Relaxed structures from a DFT study of CHCHC adsorbed on Si/Ti-terminated C54-TiSi2(131) (axes a < b < c)

They can include metastable forms and reference structures, such as a clean host or a free molecule. Learned potentials proposed many of the starting structures, and made any amorphous part.

A slab (C3H2Si48Ti24), relaxed in rev-vdW-DF2 with the first 36 atoms held:
77
Lattice="11.2998 0 0 -0.3276 9.7828 0 0 0 22.5" pbc="T T F"
Ti 2.534 0.134 6.02
Si -0.004 1.211 6
Si 8.731 2.317 6.04
Ti 6.192 3.394 6.02
Si 3.653 4.472 6
Si 1.088 5.578 6.04
Ti 9.849 6.655 6.02
Si 7.311 7.733 6
Si 4.746 8.839 6.04
Si 6.667 0.95 6.576
Si 4.103 2.057 6.615
Ti 1.564 3.134 6.596
Si 10.325 4.211 6.576
Si 7.76 5.317 6.615
Ti 5.221 6.395 6.596
Si 2.682 7.472 6.576
Si 0.117 8.578 6.615
Ti 8.879 9.656 6.596
Si 4.083 0.167 8.302
Si 1.518 1.274 8.342
Ti 10.279 2.351 8.322
Si 7.74 3.428 8.302
Si 5.175 4.535 8.342
Ti 2.636 5.612 8.322
Si 0.098 6.689 8.302
Si 8.832 7.796 8.342
Ti 6.294 8.873 8.322
Si 8.189 1.013 8.918
Ti 5.651 2.09 8.898
Si 3.112 3.168 8.878
Si 0.547 4.274 8.918
Ti 9.308 5.351 8.898
Si 6.769 6.428 8.878
Si 4.204 7.535 8.918
Ti 1.666 8.612 8.898
Si 10.427 9.69 8.878
Si 0.51 2.381 10.619
Si 4.195 5.638 10.617
Si 1.661 6.744 10.61
Si 7.828 8.923 10.605
Si 5.59 0.268 10.699
Ti 3.041 1.329 10.674
Si 9.247 3.52 10.682
Ti 6.7 4.577 10.663
Ti 10.359 7.84 10.661
Si 10.908 5.404 11.142
Si 7.223 2.142 11.203
Ti 2.094 4.303 11.182
Si 8.256 6.515 11.23
Ti 5.746 7.572 11.228
Si 3.242 8.674 11.19
Ti 9.735 1.036 11.298
Si 4.615 3.243 11.275
Si 0.607 9.773 11.376
Ti 7.153 0.252 12.896
Ti 10.77 3.594 12.873
Si 8.293 4.528 12.929
Ti 3.164 6.784 12.871
Si 0.765 7.707 12.852
Si 4.668 1.257 12.95
Si 1.987 2.505 12.956
Si 5.656 5.717 12.969
Si 9.374 8.977 13.049
Ti 9.892 6.499 13.389
Si 7.314 7.553 13.437
Si 8.656 2.175 13.535
Ti 6.176 3.248 13.467
Si 3.619 4.31 13.472
Si 4.742 8.648 13.546
Ti 2.183 9.776 13.518
Si -0.033 1.283 13.614
Si 1.186 5.296 13.57
C 10.7 8.103 14.276
C 0.794 0.436 15.047
C 0.283 8.836 15.144
H 1.278 1.003 15.854
H 0.791 8.263 15.935

A slab (C3H2Si48Ti24), relaxed in rev-vdW-DF2 with the first 36 atoms held:
77
Lattice="11.2998 0 0 -0.3276 9.7828 0 0 0 22.5" pbc="T T F"
Ti 2.534 0.134 6.02
Si -0.004 1.211 6
Si 8.731 2.317 6.04
Ti 6.192 3.394 6.02
Si 3.653 4.472 6
Si 1.088 5.578 6.04
Ti 9.849 6.655 6.02
Si 7.311 7.733 6
Si 4.746 8.839 6.04
Si 6.667 0.95 6.576
Si 4.103 2.057 6.615
Ti 1.564 3.134 6.596
Si 10.325 4.211 6.576
Si 7.76 5.317 6.615
Ti 5.221 6.395 6.596
Si 2.682 7.472 6.576
Si 0.117 8.578 6.615
Ti 8.879 9.656 6.596
Si 4.083 0.167 8.302
Si 1.518 1.274 8.342
Ti 10.279 2.351 8.322
Si 7.74 3.428 8.302
Si 5.175 4.535 8.342
Ti 2.636 5.612 8.322
Si 0.098 6.689 8.302
Si 8.832 7.796 8.342
Ti 6.294 8.873 8.322
Si 8.189 1.013 8.918
Ti 5.651 2.09 8.898
Si 3.112 3.168 8.878
Si 0.547 4.274 8.918
Ti 9.308 5.351 8.898
Si 6.769 6.428 8.878
Si 4.204 7.535 8.918
Ti 1.666 8.612 8.898
Si 10.427 9.69 8.878
Si 0.508 2.39 10.609
Si 4.181 5.674 10.636
Si 7.833 8.907 10.598
Si 5.586 0.249 10.658
Ti 3.033 1.329 10.666
Si 9.265 3.508 10.67
Ti 6.7 4.575 10.675
Si 1.617 6.771 10.673
Ti 10.367 7.846 10.665
Si 7.208 2.131 11.187
Si 4.591 3.278 11.247
Ti 2.091 4.303 11.208
Si 10.889 5.402 11.174
Si 8.292 6.491 11.183
Si 3.197 8.667 11.167
Si 0.931 0.012 11.294
Ti 9.724 1.044 11.252
Ti 5.721 7.593 11.359
Si 4.593 1.305 12.806
Ti 7.175 0.243 12.924
Ti 10.806 3.547 12.879
Si 8.3 4.53 12.911
Ti 3.177 6.824 12.907
Si 0.702 7.794 12.899
Si 1.986 2.488 12.988
Si 5.623 5.665 13.012
Si 9.398 8.959 12.951
Si 7.462 7.401 13.329
Ti 2.505 0.013 13.431
Ti 9.89 6.482 13.432
Si 0.017 1.075 13.511
Ti 6.215 3.13 13.505
Si 3.599 4.315 13.517
Si 1.125 5.371 13.528
Si 8.786 2.216 13.574
Si 4.621 8.831 13.69
C 7.263 1.65 14.539
C 6.036 9.119 14.939
C 7.222 0.412 15.25
H 6.241 8.2 15.512
H 8.044 0.18 15.947

A slab (C3H2Si48Ti24), relaxed in rev-vdW-DF2 with the first 36 atoms held:
77
Lattice="11.2998 0 0 -0.3276 9.7828 0 0 0 22.5" pbc="T T F"
Ti 2.534 0.134 6.02
Si -0.004 1.211 6
Si 8.731 2.317 6.04
Ti 6.192 3.394 6.02
Si 3.653 4.472 6
Si 1.088 5.578 6.04
Ti 9.849 6.655 6.02
Si 7.311 7.733 6
Si 4.746 8.839 6.04
Si 6.667 0.95 6.576
Si 4.103 2.057 6.615
Ti 1.564 3.134 6.596
Si 10.325 4.211 6.576
Si 7.76 5.317 6.615
Ti 5.221 6.395 6.596
Si 2.682 7.472 6.576
Si 0.117 8.578 6.615
Ti 8.879 9.656 6.596
Si 4.083 0.167 8.302
Si 1.518 1.274 8.342
Ti 10.279 2.351 8.322
Si 7.74 3.428 8.302
Si 5.175 4.535 8.342
Ti 2.636 5.612 8.322
Si 0.098 6.689 8.302
Si 8.832 7.796 8.342
Ti 6.294 8.873 8.322
Si 8.189 1.013 8.918
Ti 5.651 2.09 8.898
Si 3.112 3.168 8.878
Si 0.547 4.274 8.918
Ti 9.308 5.351 8.898
Si 6.769 6.428 8.878
Si 4.204 7.535 8.918
Ti 1.666 8.612 8.898
Si 10.427 9.69 8.878
Si 0.523 2.4 10.619
Si 4.144 5.649 10.577
Si 7.823 8.922 10.619
Si 5.596 0.257 10.695
Ti 3.063 1.328 10.683
Si 9.269 3.507 10.662
Ti 6.695 4.563 10.672
Si 1.589 6.784 10.672
Ti 10.359 7.873 10.693
Si 8.301 6.511 11.147
Ti 9.748 1.057 11.207
Si 7.233 2.123 11.196
Si 10.867 5.425 11.184
Si 3.216 8.66 11.157
Si 0.968 0.018 11.275
Si 4.591 3.265 11.312
Ti 2.068 4.32 11.251
Ti 5.704 7.568 11.271
Ti 7.238 0.165 12.939
Si 4.706 1.269 12.946
Si 2.012 2.433 12.949
Ti 10.797 3.556 12.873
Si 8.347 4.524 12.922
Si 5.412 5.576 12.901
Ti 3.113 6.809 12.877
Si 0.691 7.827 12.942
Si 9.571 9.079 12.984
Si 7.265 7.036 13.216
Ti 2.254 9.778 13.43
Si 8.736 2.132 13.476
Ti 6.217 3.247 13.459
Si 1.03 5.439 13.53
Ti 9.817 6.571 13.465
Si -0.01 1.171 13.599
Si 3.488 4.322 13.648
Si 4.758 8.632 13.68
C 8.198 8.383 14.066
C 6.03 9.186 14.998
C 7.429 9.095 15.073
H 5.901 0.063 15.748
H 7.951 9.673 15.847

A slab (C3H2Si48Ti24), relaxed in rev-vdW-DF2 with the first 36 atoms held:
77
Lattice="11.2998 0 0 -0.3276 9.7828 0 0 0 22.5" pbc="T T F"
Ti 2.534 0.134 6.02
Si -0.004 1.211 6
Si 8.731 2.317 6.04
Ti 6.192 3.394 6.02
Si 3.653 4.472 6
Si 1.088 5.578 6.04
Ti 9.849 6.655 6.02
Si 7.311 7.733 6
Si 4.746 8.839 6.04
Si 6.667 0.95 6.576
Si 4.103 2.057 6.615
Ti 1.564 3.134 6.596
Si 10.325 4.211 6.576
Si 7.76 5.317 6.615
Ti 5.221 6.395 6.596
Si 2.682 7.472 6.576
Si 0.117 8.578 6.615
Ti 8.879 9.656 6.596
Si 4.083 0.167 8.302
Si 1.518 1.274 8.342
Ti 10.279 2.351 8.322
Si 7.74 3.428 8.302
Si 5.175 4.535 8.342
Ti 2.636 5.612 8.322
Si 0.098 6.689 8.302
Si 8.832 7.796 8.342
Ti 6.294 8.873 8.322
Si 8.189 1.013 8.918
Ti 5.651 2.09 8.898
Si 3.112 3.168 8.878
Si 0.547 4.274 8.918
Ti 9.308 5.351 8.898
Si 6.769 6.428 8.878
Si 4.204 7.535 8.918
Ti 1.666 8.612 8.898
Si 10.427 9.69 8.878
Si 0.526 2.398 10.61
Si 4.153 5.645 10.591
Si 7.831 8.914 10.615
Si 5.596 0.247 10.671
Ti 3.063 1.32 10.658
Si 9.267 3.528 10.692
Ti 6.702 4.567 10.706
Si 1.594 6.789 10.676
Ti 10.36 7.868 10.683
Ti 9.739 1.064 11.196
Si 7.222 2.112 11.202
Ti 2.072 4.324 11.241
Si 10.87 5.427 11.185
Si 8.291 6.514 11.229
Ti 5.728 7.549 11.246
Si 3.238 8.66 11.179
Si 0.977 0.012 11.256
Si 4.588 3.262 11.284
Ti 7.179 0.175 12.934
Si 4.665 1.279 12.915
Si 2.021 2.452 12.924
Ti 10.821 3.561 12.871
Si 5.488 5.609 12.932
Ti 3.121 6.772 12.881
Si 0.703 7.818 12.924
Si 9.607 9.074 12.91
Si 8.336 4.512 13.034
Si 7.251 7.196 13.332
Ti 2.548 0.009 13.44
Ti 6.187 3.225 13.441
Si 8.867 2.082 13.473
Si 1.031 5.437 13.532
Ti 9.82 6.579 13.477
Si 4.65 8.679 13.496
Si 0.067 1.16 13.565
Si 3.557 4.296 13.588
C 8.26 8.557 14.099
C 8.09 1.111 14.88
C 7.693 9.493 15.054
H 7.594 1.708 15.662
H 7.086 9.104 15.88

A slab (C3H2Si48Ti24), relaxed in rev-vdW-DF2 with the first 36 atoms held:
77
Lattice="11.2998 0 0 -0.3276 9.7828 0 0 0 22.5" pbc="T T F"
Ti 2.534 0.134 6.02
Si -0.004 1.211 6
Si 8.731 2.317 6.04
Ti 6.192 3.394 6.02
Si 3.653 4.472 6
Si 1.088 5.578 6.04
Ti 9.849 6.655 6.02
Si 7.311 7.733 6
Si 4.746 8.839 6.04
Si 6.667 0.95 6.576
Si 4.103 2.057 6.615
Ti 1.564 3.134 6.596
Si 10.325 4.211 6.576
Si 7.76 5.317 6.615
Ti 5.221 6.395 6.596
Si 2.682 7.472 6.576
Si 0.117 8.578 6.615
Ti 8.879 9.656 6.596
Si 4.083 0.167 8.302
Si 1.518 1.274 8.342
Ti 10.279 2.351 8.322
Si 7.74 3.428 8.302
Si 5.175 4.535 8.342
Ti 2.636 5.612 8.322
Si 0.098 6.689 8.302
Si 8.832 7.796 8.342
Ti 6.294 8.873 8.322
Si 8.189 1.013 8.918
Ti 5.651 2.09 8.898
Si 3.112 3.168 8.878
Si 0.547 4.274 8.918
Ti 9.308 5.351 8.898
Si 6.769 6.428 8.878
Si 4.204 7.535 8.918
Ti 1.666 8.612 8.898
Si 10.427 9.69 8.878
Si 0.511 2.372 10.614
Si 9.244 3.495 10.647
Si 4.179 5.651 10.614
Si 7.83 8.932 10.628
Si 5.598 0.254 10.677
Ti 3.051 1.315 10.658
Ti 6.696 4.586 10.66
Si 1.625 6.784 10.693
Ti 10.36 7.861 10.688
Si 10.857 5.427 11.127
Si 7.193 2.139 11.162
Ti 2.095 4.294 11.216
Ti 5.747 7.57 11.222
Si 3.245 8.67 11.19
Si 0.645 9.766 11.229
Ti 9.714 1.051 11.323
Si 4.596 3.265 11.29
Si 8.248 6.543 11.258
Si 8.261 4.549 12.777
Ti 7.169 0.293 12.893
Si 4.685 1.283 12.915
Si 2.04 2.407 12.891
Ti 10.822 3.627 12.869
Ti 3.186 6.822 12.89
Si 5.654 5.735 12.981
Si 0.653 7.821 12.982
Si 9.311 8.928 13.001
Ti 6.189 3.268 13.433
Si 1.188 5.43 13.39
Si 3.672 4.321 13.49
Ti 9.873 6.372 13.48
Si 7.286 7.581 13.508
Si 4.777 8.667 13.542
Ti 2.222 9.777 13.45
Si 0 0.925 13.654
Si 8.678 2.223 13.666
C 10.329 2.322 14.57
C 10.964 4.805 14.718
C 11.108 3.388 15.093
H 0.022 5.511 15.495
H 0.746 3.115 15.605
